Relaxed crystal structures

SrLuCuSe3 (Cmcm), relaxed in r2SCAN:
{"group": "Cmcm", "cell": {"a": 4.046, "b": 13.523, "c": 10.426}, "sites": [["Sr", "4c", 0, 0.2486, 0.25], ["Lu", "4a", 0, 0, 0], ["Cu", "4c", 0, 0.5286, 0.25], ["Se", "4c", 0, 0.9229, 0.25], ["Se", "8f", 0, 0.3633, 0.563]]}

SrLuCuS3 (Cmcm), relaxed in r2SCAN:
{"group": "Cmcm", "cell": {"a": 3.888, "b": 12.982, "c": 10.009}, "sites": [["Sr", "4c", 0, 0.2517, 0.25], ["Lu", "4a", 0, 0, 0], ["Cu", "4c", 0, 0.5283, 0.25], ["S", "4c", 0, 0.9255, 0.25], ["S", "8f", 0, 0.3654, 0.5648]]}

LuCu3S3 (R-3), relaxed in r2SCAN:
{"group": "R-3", "cell": {"a": 6.611, "c": 18.823}, "sites": [["Lu", "6c", 0, 0, 0.3336], ["Cu", "18f", 0.3297, -0.0036, 0.2094], ["S", "18f", 0.3358, 0.0012, 0.0821]]}

LuCu5S4 (P2/m), relaxed in r2SCAN:
{"group": "P2/m", "cell": {"a": 6.729, "b": 3.858, "c": 6.366, "beta": 89.94}, "sites": [["Lu", "1a", 0, 0, 0], ["Cu", "1d", 0.5, 0, 0], ["Cu", "2m", 0.3403, 0, 0.6454], ["Cu", "2n", 0.8472, 0.5, 0.6234], ["S", "2m", 0.3103, 0, 0.2731], ["S", "2n", 0.832, 0.5, 0.2405]]}

LuCu5S4 (P2/c), relaxed in r2SCAN:
{"group": "P2/c", "cell": {"a": 6.394, "b": 7.778, "c": 6.644, "beta": 91.17}, "sites": [["Lu", "2e", 0, 0.1303, 0.25], ["Cu", "2c", 0, 0.5, 0], ["Cu", "4g", 0.6448, 0.625, 0.5569], ["Cu", "4g", 0.6225, 0.1179, 0.5791], ["S", "4g", 0.2732, 0.6409, 0.5992], ["S", "4g", 0.2426, 0.1185, 0.5892]]}

LuCu5S4 (C2/c), relaxed in r2SCAN:
{"group": "C2/c", "cell": {"a": 12.735, "b": 7.767, "c": 6.672, "beta": 89.96}, "sites": [["Lu", "4e", 0, 0.1295, 0.25], ["Cu", "4b", 0, 0.5, 0], ["Cu", "8f", 0.3212, 0.6087, 0.588], ["Cu", "8f", 0.3135, 0.1213, 0.5739], ["S", "8f", 0.1356, 0.6434, 0.5929], ["S", "8f", 0.1212, 0.127, 0.5821]]}

LuCuS2 (Pnma), relaxed in r2SCAN:
{"group": "Pnma", "cell": {"a": 13.124, "b": 3.876, "c": 6.193}, "sites": [["Lu", "4c", 0.1342, 0.25, 0.0009], ["Cu", "4c", 0.4539, 0.25, 0.883], ["S", "4c", 0.2937, 0.25, 0.7375], ["S", "4c", 0.4599, 0.25, 0.2593]]}

LuCu3BeS4 (Cc), relaxed in r2SCAN:
{"group": "Cc", "cell": {"a": 12.686, "b": 7.497, "c": 6.49, "beta": 89.23}, "sites": [["Lu", "4a", 0, 0.1451, 0.25], ["Be", "4a", 0.2983, 0.6336, 0.5782], ["Cu", "4a", 0.6782, 0.3836, 0.4193], ["Cu", "4a", 0.3096, 0.1286, 0.601], ["Cu", "4a", 0.6772, 0.8639, 0.4233], ["S", "4a", 0.1311, 0.6228, 0.5893], ["S", "4a", 0.8638, 0.3617, 0.4423], ["S", "4a", 0.1097, 0.1239, 0.5903], ["S", "4a", 0.8624, 0.8965, 0.4236]]}

LuCu3BeS4 (Pc), relaxed in r2SCAN:
{"group": "Pc", "cell": {"a": 6.309, "b": 7.457, "c": 6.469, "beta": 88.22}, "sites": [["Lu", "2a", 0, 0.1381, 0.25], ["Be", "2a", 0.6072, 0.6195, 0.5769], ["Cu", "2a", 0.3516, 0.3671, 0.4122], ["Cu", "2a", 0.6198, 0.135, 0.5694], ["Cu", "2a", 0.3645, 0.8901, 0.4134], ["S", "2a", 0.2667, 0.6286, 0.5758], ["S", "2a", 0.7257, 0.3939, 0.3858], ["S", "2a", 0.2215, 0.1287, 0.5888], ["S", "2a", 0.7394, 0.8657, 0.4231]]}

LuCu3ZnS4 (Cc), relaxed in r2SCAN:
{"group": "Cc", "cell": {"a": 12.768, "b": 7.609, "c": 6.639, "beta": 89.11}, "sites": [["Lu", "4a", 0, 0.1438, 0.25], ["Zn", "4a", 0.3059, 0.6492, 0.5904], ["Cu", "4a", 0.6766, 0.3794, 0.4134], ["Cu", "4a", 0.3041, 0.1303, 0.5894], ["Cu", "4a", 0.67, 0.8692, 0.4189], ["S", "4a", 0.123, 0.623, 0.587], ["S", "4a", 0.8692, 0.3838, 0.4093], ["S", "4a", 0.1124, 0.1212, 0.5825], ["S", "4a", 0.8691, 0.8875, 0.4271]]}

LuCu5S4 (P21/m), relaxed in r2SCAN:
{"group": "P2_1/m", "cell": {"a": 6.777, "b": 3.867, "c": 12.835, "beta": 99.13}, "sites": [["Lu", "2e", 0.2504, 0.25, 0.0015], ["Cu", "2e", 0.6021, 0.25, 0.2908], ["Cu", "2e", 0.1671, 0.75, 0.299], ["Cu", "2e", 0.9411, 0.25, 0.2087], ["Cu", "2e", 0.1507, 0.25, 0.6235], ["Cu", "2e", 0.6275, 0.75, 0.5377], ["S", "2e", 0.6219, 0.25, 0.1142], ["S", "2e", 0.111, 0.75, 0.1168], ["S", "2e", 0.0442, 0.25, 0.3857], ["S", "2e", 0.5112, 0.75, 0.3627]]}

LuCu5S4 (C2/m), relaxed in r2SCAN:
{"group": "C2/m", "cell": {"a": 14.301, "b": 3.857, "c": 6.76, "beta": 117.24}, "sites": [["Lu", "2a", 0, 0, 0], ["Cu", "2c", 0, 0, 0.5], ["Cu", "4i", 0.3194, 0, 0.6754], ["Cu", "4i", 0.8167, 0, 0.1609], ["S", "4i", 0.1332, 0, 0.4396], ["S", "4i", 0.6248, 0, 0.9506]]}
